Relaxed structures: amorphous Ga15Ge8Te77

A learned potential made each cell by melting and quenching, and DFT then relaxed it at 0 K.

A cell of the glass, with its volume free (Ga14Ge8Te75), relaxed in r2SCAN+rVV10:
97
Lattice="15.1119 0 0 0 15.1119 0 0 0 15.1119" pbc="T T T"
Te 6.363 6.058 0.255
Te 13.174 14.901 0.432
Te 11.508 11.183 0.699
Te 4.187 11.888 0.683
Te 0.474 10.383 1.007
Ge 13.264 9.293 1.093
Te 2.587 15.017 1.205
Te 9.388 4.184 1.511
Ge 6.934 8.188 1.633
Te 7.108 2.238 2.043
Te 11.819 3.036 2.312
Ga 5.918 4.519 2.345
Te 9.508 7.951 2.304
Te 2.154 6.733 2.445
Te 3.304 3.929 2.583
Te 14.738 5.524 2.568
Te 4.45 1.128 2.889
Ge 12.288 12.163 2.95
Te 7.994 11.742 2.973
Te 14.945 12.172 3.123
Te 14.823 1.62 3.411
Te 12.973 8.238 3.506
Te 3.917 11.073 3.632
Ga 9.168 5.699 3.732
Te 5.305 8.445 3.714
Te 11.186 14.418 3.72
Ga 9.179 9.814 4.147
Te 6.648 5.712 4.545
Ge 14.366 14.49 4.84
Te 11.679 10.437 4.856
Te 0.83 9.005 5.13
Ga 7.764 12.711 5.349
Te 2.049 14.085 5.359
Te 13.77 3.171 5.475
Te 11.002 6.01 5.52
Te 9.323 2.31 5.556
Te 6.132 14.661 5.766
Te 2.972 5.641 6.047
Te 10.273 13.298 6.093
Te 3.299 10.102 6.281
Te 2.617 1.484 6.423
Te 8.188 8.827 6.445
Te 0.53 6.777 6.701
Te 13.581 0.888 7.075
Te 6.712 11.078 7.11
Ge 7.819 0.942 7.155
Ga 10.171 4.162 7.168
Te 14.51 10.952 7.233
Ga 1.734 12.128 7.176
Te 6.016 2.43 8.28
Te 4.259 6.601 8.267
Te 10.523 9.333 8.312
Te 8.247 5.578 8.419
Te 13.171 13.075 8.532
Te 0.954 1.309 8.56
Te 9.267 14.749 8.916
Te 11.847 3.412 9.032
Ga 10.148 7.051 9.506
Te 2.343 12.747 9.707
Te 3.747 4.437 9.936
Te 12.5 5.976 9.878
Te 7.727 3.371 10.211
Te 1.021 4.648 10.188
Te 12.673 9.552 10.362
Te 1.933 10.01 10.377
Ga 14.903 13.345 10.399
Te 7.412 0.215 11.007
Te 3.303 1.087 11.059
Te 8.172 11.049 11.221
Te 14.194 0.613 11.421
Te 5.261 7.728 11.513
Te 0.882 6.933 11.696
Te 5.41 12.132 11.792
Te 10.871 13.232 11.918
Ge 3.95 9.937 12.105
Te 9.559 7.283 12.164
Te 10.794 10.116 12.268
Ge 7.446 8.795 12.353
Te 14.588 11.874 12.614
Ga 1.382 0.5 12.691
Ga 9.102 14.895 13.013
Ga 13.031 13.971 13.147
Te 5.093 0.833 13.24
Te 10.261 2.139 13.221
Te 13.838 3.705 13.537
Te 5.196 3.547 13.648
Te 1.696 13.197 13.711
Te 12.878 7.62 14.297
Ga 6.338 12.17 14.317
Te 1.92 6.339 14.415
Te 3.659 9.401 14.67
Te 7.699 9.891 14.776
Te 1.073 1.988 14.918
Ge 12.188 2.138 14.959
Ga 2.988 3.85 14.982
Ga 14.48 5.745 15.087
Te 7.722 14.185 15.097

A cell of the glass, with its volume free (Ga16Ge8Te79), relaxed in r2SCAN+rVV10:
103
Lattice="15.4016 0 0 0 15.4016 0 0 0 15.4016" pbc="T T T"
Ge 5.286 12.139 0.102
Te 7.675 11.007 0.23
Te 2.516 1.205 0.349
Te 13.713 2.689 0.505
Te 0.221 6.739 0.536
Te 3.276 10.385 0.522
Ge 12.877 12.396 0.457
Te 4.715 2.724 1.157
Te 7.511 4.763 1.172
Te 8.05 0.065 1.262
Ge 14.724 9.025 1.432
Te 10.722 0.815 1.726
Te 10.238 5.159 1.905
Ga 5.034 8.915 1.908
Te 4.892 13.946 1.863
Te 13.548 4.639 2.513
Te 3.828 6.777 2.627
Te 12.397 9.251 2.623
Te 2.712 12.053 2.815
Te 14.026 13.257 2.853
Te 0.932 0.746 3.059
Ga 6.121 5.635 3.148
Te 8.655 8.963 3.149
Te 9.959 12.375 3.237
Ga 10.413 2.98 3.341
Te 6.385 10.691 3.412
Te 0.888 9.718 3.472
Ga 11.67 14.325 3.508
Ga 4.08 2.497 3.697
Ge 7.399 0.481 3.781
Ga 13.901 10.856 4.076
Te 1.641 3.186 4.191
Te 12.752 2.819 4.473
Te 4.958 0.216 4.693
Te 7.474 7.167 4.824
Te 8.329 2.62 4.906
Te 8.557 13.856 5.109
Te 5.451 4.188 5.293
Te 14.593 6.752 5.491
Te 0.36 14.826 5.525
Te 3.173 5.902 5.754
Te 11.063 15.264 5.936
Te 5.538 9.856 5.967
Te 10.784 8.829 6.452
Te 1.625 11.581 6.538
Te 4.397 12.313 6.473
Te 13.761 11.019 6.659
Ga 12.498 6.748 6.995
Te 10.719 4.865 7.11
Ga 9.085 6.87 7.072
Ga 14.953 8.691 7.223
Te 13.743 0.011 7.455
Te 2.417 0.151 7.56
Te 10.351 12.435 7.942
Te 15.19 3.866 8.071
Te 2.656 4.432 8.118
Te 1.958 9.139 8.099
Te 7.757 0.11 8.391
Te 6.962 7.387 8.441
Te 7.618 12.703 8.648
Te 8.141 3.446 8.717
Ga 0.304 1.349 8.753
Te 5.399 3.105 8.913
Te 10.577 9.917 9
Te 0.828 13.149 9.129
Te 13.514 7.719 9.307
Te 11.441 1.316 9.636
Te 4.786 10.692 9.655
Ga 15.137 5.765 10.012
Te 4.198 15.146 10.007
Te 2.189 6.745 10.199
Ga 3.225 12.709 10.291
Ga 9.206 0.206 10.564
Ga 8.006 7.314 10.777
Te 12.459 12.749 10.893
Te 10.394 5.968 10.952
Te 0.232 0.054 11.052
Te 14.879 11.494 11.101
Ga 8.576 4.048 11.247
Ge 5.167 3.382 11.494
Te 8.882 13.24 11.616
Te 2.625 3.24 11.779
Ga 5.73 10.183 12.005
Te 8.256 9.509 12.111
Ge 2.703 0.448 12.207
Te 12.32 1.678 12.221
Te 14.27 4.943 12.336
Te 6.612 5.446 12.35
Te 1.29 8.579 12.268
Te 8.99 1.902 12.756
Te 2.536 12.528 12.832
Ge 12.367 14.485 12.918
Te 5.334 12.723 12.972
Te 6.192 1.609 13.102
Ge 14.775 7.211 13.492
Te 10.792 6.393 13.714
Te 4.43 8.494 13.681
Te 12.494 8.575 13.759
Te 10.095 13.899 14.075
Te 0.714 3.059 14.557
Te 14.189 14.49 14.709
Te 14.894 10.769 14.93
Te 6.818 8.331 15.379

A cell of the glass, with its volume free (Ga14Ge8Te75), relaxed in r2SCAN+rVV10:
97
Lattice="15.0026 0 0 0 15.0026 0 0 0 15.0026" pbc="T T T"
Te 8.383 1.853 0.125
Te 12.333 4.061 0.123
Te 4.105 1.534 0.38
Te 5.367 5.385 0.496
Te 5.173 9.779 0.61
Te 1.123 4.293 1.238
Te 6.528 13.752 1.162
Te 14.05 0.61 1.272
Te 2.351 12.695 1.312
Te 13.67 10.72 1.629
Ge 8.535 12.136 1.633
Te 8.271 7.131 1.751
Te 12.221 7.106 2.151
Te 10.648 13.576 2.221
Ga 6.372 8.697 2.589
Ge 1.037 14.503 2.727
Ge 8.519 1.986 2.781
Te 0.739 8.525 3.019
Te 11.59 9.676 3.074
Te 6.13 3 3.167
Te 10.21 3.856 3.38
Te 3.308 5.707 3.35
Ga 5.706 12.759 3.49
Te 3.353 11.713 3.676
Te 2.231 1.573 3.838
Te 7.6 10.848 3.812
Te 14.025 4.445 4.049
Ge 8.695 5.893 4.009
Te 9.183 14.892 4.262
Ga 0.915 6.206 4.423
Te 14.646 13.053 4.453
Te 4.887 7.664 4.649
Te 10.673 7.193 5.176
Te 6.178 14.663 5.237
Te 12.93 0.238 5.31
Te 1.049 9.82 5.424
Ga 6.783 5.991 5.626
Te 3.522 0.248 5.855
Te 5.626 3.639 5.863
Te 10.142 11.016 6.407
Ge 13.536 3.891 6.555
Te 13.666 9.104 6.614
Te 11.271 2.568 6.732
Te 1.526 6.223 6.942
Te 5.832 11.206 6.941
Te 12.742 11.73 6.991
Te 0.986 13.097 7.245
Te 0.619 2.455 7.425
Ga 14.302 0.095 7.524
Te 7.435 7.43 7.692
Te 9.928 6.283 7.778
Te 9.555 13.397 7.946
Te 7.545 2.047 7.964
Te 14.024 6.027 8.071
Te 3.962 9.869 8.522
Te 4.383 4.588 8.833
Ga 7.498 12.082 8.754
Ga 11.484 1.655 9.242
Te 3.143 1.142 9.314
Te 11.99 8.726 9.698
Te 13.09 14.713 9.743
Ga 6.67 3.686 9.803
Te 9.121 0.789 10.003
Te 1.821 13.686 10.04
Te 0.066 3.038 10.13
Te 1.588 7.915 10.128
Te 13.471 11.046 10.239
Ga 3.824 11.868 10.205
Te 5.827 13.626 10.156
Te 12.409 3.853 10.385
Te 9.033 4.811 10.49
Ga 3.435 6.147 10.747
Te 7.832 10.425 10.874
Te 9.975 8.699 11.51
Ga 3.544 2.061 11.71
Te 5.49 7.243 11.909
Te 6.137 2.538 12.139
Te 2.237 4.284 12.366
Ge 1.779 9.277 12.364
Te 10.474 13.802 12.449
Te 14.505 10.559 12.75
Te 3.689 11.005 12.671
Ga 8.4 12.213 12.781
Ga 6.427 5.035 13.078
Te 12.829 5.906 13.095
Te 6.141 13.497 13.063
Te 8.965 5.484 13.188
Te 2.661 0.273 13.39
Te 10.895 1.674 14.11
Te 14.294 13.815 14.146
Te 1.782 7.572 14.326
Ga 4.39 7.663 14.365
Ge 14.719 2.712 14.522
Te 11.879 12.273 14.478
Te 13.033 8.286 14.717
Te 9.164 10.519 14.682
Ge 3.264 3.955 14.803

A cell of the glass, with its volume free (Ga16Ge8Te79), relaxed in r2SCAN+rVV10:
103
Lattice="15.2744 0 0 0 15.2744 0 0 0 15.2744" pbc="T T T"
Te 12.59 0.073 0.027
Ga 1.707 3.802 0.218
Te 10.188 11.686 0.193
Ge 15.22 0.602 0.271
Te 8.496 0.425 0.361
Ga 8.083 13.19 0.855
Te 11.448 7.369 0.969
Te 3.376 2.15 1.491
Te 0.154 7.657 1.459
Ge 12.046 13.165 1.501
Te 4.466 7.085 1.578
Te 14.099 11.519 1.637
Te 7.924 5.125 1.916
Te 0.05 4.866 2.008
Te 10.964 3.247 2.216
Ge 12.544 1.218 2.478
Ga 9.56 7.044 2.662
Te 3.157 10.884 2.665
Te 15.18 1.528 2.765
Ga 2.39 8.198 2.752
Te 8.51 9.609 2.812
Ge 12.456 5.146 3.436
Te 7.473 12.927 3.374
Te 6.865 0.343 3.63
Te 11.354 14.434 3.703
Te 6.189 8.015 3.757
Te 4.168 14.649 4.223
Te 3.074 3.551 4.318
Te 7.323 4.042 4.528
Te 14.592 12.979 4.601
Ga 4.367 9.673 4.82
Te 2.011 12.479 4.829
Te 10.052 10.701 4.902
Te 10.284 6.319 5.065
Te 4.993 5.354 5.187
Te 2.491 7.925 5.338
Te 13.98 8.729 5.291
Te 13.206 3.393 5.431
Ga 11.366 8.598 5.722
Ga 3.772 1.452 5.808
Te 9.968 2.017 5.777
Te 0.128 5.04 5.795
Ge 7.786 0.575 6.151
Te 5.369 11.534 6.329
Ga 14.316 11.095 6.506
Te 1.313 1.096 6.961
Te 7.373 7.586 7.098
Te 8.325 13.477 7.148
Te 5.882 1.979 7.319
Ga 14.483 7.035 7.289
Te 13.054 14.732 7.7
Te 12.132 11.669 7.83
Ga 0.927 3.611 7.886
Te 1.251 11.182 7.89
Te 7.787 5.02 8.03
Te 11.188 8.903 8.306
Te 10.21 2.831 8.432
Te 3.318 4.518 8.412
Te 4.96 7.961 8.456
Ge 5.637 10.476 8.714
Te 1.325 7.508 8.856
Te 12.645 6.469 9.006
Te 4.908 14.065 8.988
Ga 11.287 0.608 9.305
Te 8.196 10.494 9.367
Te 1.574 0.802 9.749
Te 14.38 3.935 9.746
Te 9.264 14.143 9.703
Ga 14.415 14.993 9.972
Te 0.182 9.775 10.064
Te 9.112 6.331 10.188
Te 4.102 11.692 10.438
Ga 0.6 5.803 10.828
Te 6.545 15.217 10.801
Te 4.988 2.504 11.097
Te 3.175 5.031 11.187
Te 11.713 12.021 11.348
Te 0.04 12.817 11.257
Te 12.664 0.951 11.485
Te 9.269 3.869 11.585
Te 6.408 7.358 11.61
Te 3.632 8.772 11.676
Te 7.476 11.745 11.941
Te 10.345 8.537 12.456
Te 2.165 14.376 12.515
Te 14.573 7.091 12.648
Ge 7.88 9.272 12.769
Ga 9.874 12.703 12.986
Te 9.616 0.045 13.107
Ge 13.47 12.959 13.203
Te 11.269 4.456 13.321
Te 5.891 2.416 13.648
Te 0.228 2.46 13.782
Te 2.556 9.879 13.942
Ga 10.005 6.566 14.214
Te 7.327 6.243 14.337
Ga 1.253 7.613 14.262
Te 13.655 10.521 14.341
Te 3.104 5.726 14.366
Te 4.151 0.461 14.621
Te 6.117 12.115 14.747
Te 1.266 13.639 15.031
Te 6.655 9.278 15.059

A cell of the glass, with its volume free (Ga14Ge8Te75), relaxed in r2SCAN+rVV10:
97
Lattice="15.0981 0 0 0 15.0981 0 0 0 15.0981" pbc="T T T"
Ge 11.476 2.006 0.256
Te 1.504 4.935 0.313
Te 13.595 12.01 0.569
Te 7.437 11.741 0.707
Te 4.065 13.148 0.73
Te 7.626 0.446 1.098
Te 1.823 14.761 1.096
Te 6.693 9.111 1.211
Ga 11.293 10.735 1.205
Te 13.645 0.984 1.35
Te 9.424 2.349 1.838
Te 12.539 8.601 2.095
Te 6.975 5.439 2.255
Te 9.525 6.642 2.306
Te 3.764 3.173 2.414
Te 9.545 12.219 2.449
Te 3.283 7.064 3.042
Te 2.68 10.889 3.099
Te 14.986 4.528 3.205
Ga 2.817 0.79 3.265
Te 5.072 14.568 3.83
Ge 2.402 4.735 3.938
Te 6.625 9.345 4.049
Te 14.872 12.42 4.035
Te 11.556 5.181 4.081
Ga 5.719 6.786 4.062
Ga 8.984 8.144 4.408
Te 11.752 0.811 4.67
Ga 2.321 8.896 4.763
Te 12.308 13.184 4.841
Te 14.92 7.953 5.046
Te 7.978 2.549 5.065
Te 11.025 9.58 5.05
Te 3.882 12.454 5.189
Te 1.263 0.997 5.323
Ge 9.687 4.368 5.728
Te 13.86 3.974 5.769
Te 8.796 13.401 5.829
Ga 1.391 13.557 5.766
Te 2.687 4.781 6.504
Te 5.727 5.939 6.614
Te 8.58 6.648 6.622
Ge 9.66 11.03 6.743
Ga 0.236 5.94 6.783
Te 3.499 9.225 7.027
Te 14.257 9.88 6.957
Ge 11.411 1.086 7.242
Ga 6.711 3.288 7.181
Te 4.549 1.761 7.351
Te 7.461 9.849 7.44
Te 5.494 14.172 7.843
Te 10.86 3.631 7.949
Te 9.254 14.877 8.077
Te 13.652 0.253 8.222
Ga 1.468 10.317 8.194
Te 1.204 12.955 8.357
Te 11.34 11.425 8.658
Te 12.964 8.212 9.052
Te 0.086 6.553 9.275
Te 7.957 3.815 9.416
Te 1.693 2.281 9.69
Te 7.265 11.733 9.767
Te 3.766 13.81 9.894
Ge 4.301 1.728 10.125
Te 5.236 4.391 10.28
Te 5.312 7.984 10.279
Te 9.194 8.051 10.524
Te 4.454 10.529 10.498
Ga 9.64 10.631 10.477
Ga 13.284 0.887 10.745
Te 13.101 3.452 10.719
Te 1.57 9.486 10.735
Te 11.009 14.744 11.111
Te 11.568 6.965 11.399
Te 14.549 11.092 11.572
Te 7.536 0.608 11.707
Te 1.843 3.826 11.918
Te 6.251 13.35 12.1
Te 15.036 14.962 12.478
Te 10.777 11.693 12.583
Te 6.503 7.568 12.75
Ge 5.319 4.218 12.948
Ga 13.671 4.119 13.134
Te 0.021 6.374 13.457
Te 4.234 1.945 13.671
Te 7.821 4.025 13.664
Te 4.258 6.399 13.917
Te 3.195 11.451 13.874
Te 10.821 14.922 13.892
Ge 6.813 1.641 13.992
Ga 14.457 10.147 13.991
Te 0.48 2.391 14.068
Te 10.046 9.596 14.247
Te 12.612 8.048 14.299
Ga 13.378 14.341 14.459
Te 11.667 4.463 14.748
Te 1.676 9.346 14.959

A cell of the glass, with its volume free (Ga16Ge8Te79), relaxed in r2SCAN+rVV10:
103
Lattice="15.3279 0 0 0 15.3279 0 0 0 15.3279" pbc="T T T"
Te 10.154 2.847 0.013
Te 7.463 6.202 0.132
Te 13.666 4.929 0.223
Te 6.927 15.061 0.648
Te 11.004 0.282 0.705
Te 5.708 8.278 0.742
Ga 1.5 11.913 0.949
Ga 7.278 10.37 1.004
Te 1.826 9.363 1.085
Te 13.565 0.958 1.623
Ge 4.957 13.562 1.591
Ga 2.616 1.436 1.74
Te 4.513 3.383 1.717
Te 11.477 4.4 1.822
Te 14.589 8.788 1.822
Te 9.55 9.434 2.052
Te 6.748 1.798 2.498
Te 7.619 5.312 2.809
Te 0.677 2.768 2.869
Te 5.819 11.453 2.929
Te 9.763 13.276 2.923
Te 12.614 12.678 3.122
Te 0.37 12.953 3.16
Te 3.546 14.896 3.309
Te 2.046 6.044 3.616
Ge 8.755 7.463 3.743
Ge 3.724 4.092 4.182
Ge 8.563 11.033 4.226
Te 10.15 2.161 4.412
Te 3.608 8.052 4.537
Te 15.044 8.62 4.543
Ga 9.462 15.039 4.85
Ga 0.523 11.126 5.047
Te 6.968 8.862 5.216
Te 6.804 14.723 5.168
Te 2.174 2.259 5.268
Te 13.748 4.579 5.33
Te 12.421 7.085 5.337
Te 5.826 4.676 5.587
Ga 12.915 13.623 5.564
Te 2.985 11.291 5.942
Te 14.237 0.668 5.988
Ga 12.136 2.49 6.049
Te 9.785 6.098 6.038
Te 10.744 10.27 5.951
Te 7.124 12.238 6.555
Ga 8.988 8.515 6.863
Te 2.515 13.828 6.93
Te 14.167 11.799 6.966
Te 10.789 14.351 6.991
Te 2.996 8.147 7.301
Ga 6.417 0.727 7.481
Ga 9.621 12.055 7.586
Te 2.178 5.512 7.684
Te 8.336 2.464 7.792
Ge 4.476 4.163 7.778
Te 3.95 1.604 7.97
Te 14.063 4.488 8.361
Te 11.69 2.988 8.608
Ge 0.667 13.022 8.747
Te 14.906 8.347 8.837
Te 14.214 15.195 8.751
Te 9.838 5.688 8.942
Te 6.679 14.123 9.198
Te 8.626 8.27 9.399
Te 5.813 5.111 9.79
Te 12.338 8.634 9.825
Te 5.524 9.836 9.936
Ge 7.359 3.036 10.137
Te 9.847 11.717 10.171
Te 4.128 12.114 10.625
Te 10.296 14.496 10.603
Te 2.827 6.585 10.764
Te 1.507 3.131 10.934
Ga 0.019 0.958 11.047
Te 6.205 0.728 11.149
Ga 0.31 7.179 11.059
Te 13.422 12.293 11.093
Te 14.392 4.725 11.336
Te 11.649 6.236 11.427
Te 1.849 14.45 11.383
Te 2.112 10.525 12.022
Te 8.921 3.83 12.075
Ga 13.005 9.917 12.113
Te 7.617 6.588 12.247
Ge 0.401 12.473 12.265
Te 8.702 15.325 12.547
Te 5.892 9.083 12.59
Te 13.398 0.992 12.723
Te 15.075 8.652 13.14
Te 5.113 2.912 13.524
Ga 2.473 3.119 13.456
Ga 5.606 5.411 13.455
Te 3.564 7.142 13.471
Te 11.278 9.726 14.089
Te 11.874 6.621 14.208
Te 7.567 12.007 14.288
Te 10.319 12.354 14.396
Te 2.098 0.715 14.608
Ga 14.801 0.146 14.745
Te 14.791 12.74 14.732
Te 1.786 5.152 14.871
Te 3.735 12.452 14.922
